Relaxed structures from a DFT study of perovskite BaZrO3; (110) film at +2% biaxial strain

They can include metastable forms, forms that only their symmetry keeps from distorting, and reference structures, such as a clean host or a free molecule. Many lattices were held, and may come from another functional. Learned potentials proposed many of the starting structures, and made any amorphous part.

A crystal, started in the perovskite structure (BaZrO3), relaxed in PBEsol while clamped as a (110) film:
{"group": "Ibam", "cell": {"a": 5.822, "b": 6.027, "c": 8.523}, "sites": [["Ba", "4a", 0, 0, 0.25], ["O", "4b", 0, 0.5, 0.25], ["O", "8j", 0.227, 0.2279, 0], ["Zr", "4d", 0, 0.5, 0]]}

A crystal, started in the perovskite structure (BaZrO3), relaxed in r2SCAN+rVV10 while clamped as a (110) film:
{"group": "C2/m", "cell": {"a": 8.416, "b": 8.556, "c": 5.851, "beta": 134.04}, "sites": [["Ba", "4g", 0, 0.25, 0], ["O", "4h", 0, 0.25, 0.5], ["O", "4i", 0.2382, 0.5, 0.4759], ["O", "4i", 0.2382, 0, 0.0005], ["Zr", "2c", 0, 0, 0.5], ["Zr", "2d", 0, 0.5, 0.5]]}

A crystal, started in the perovskite structure (BaZrO3), relaxed in LDA while clamped as a (110) film:
{"group": "Ibam", "cell": {"a": 5.772, "b": 5.98, "c": 8.457}, "sites": [["Ba", "4a", 0, 0, 0.25], ["O", "4b", 0, 0.5, 0.25], ["O", "8j", 0.223, 0.2241, 0], ["Zr", "4d", 0, 0.5, 0]]}
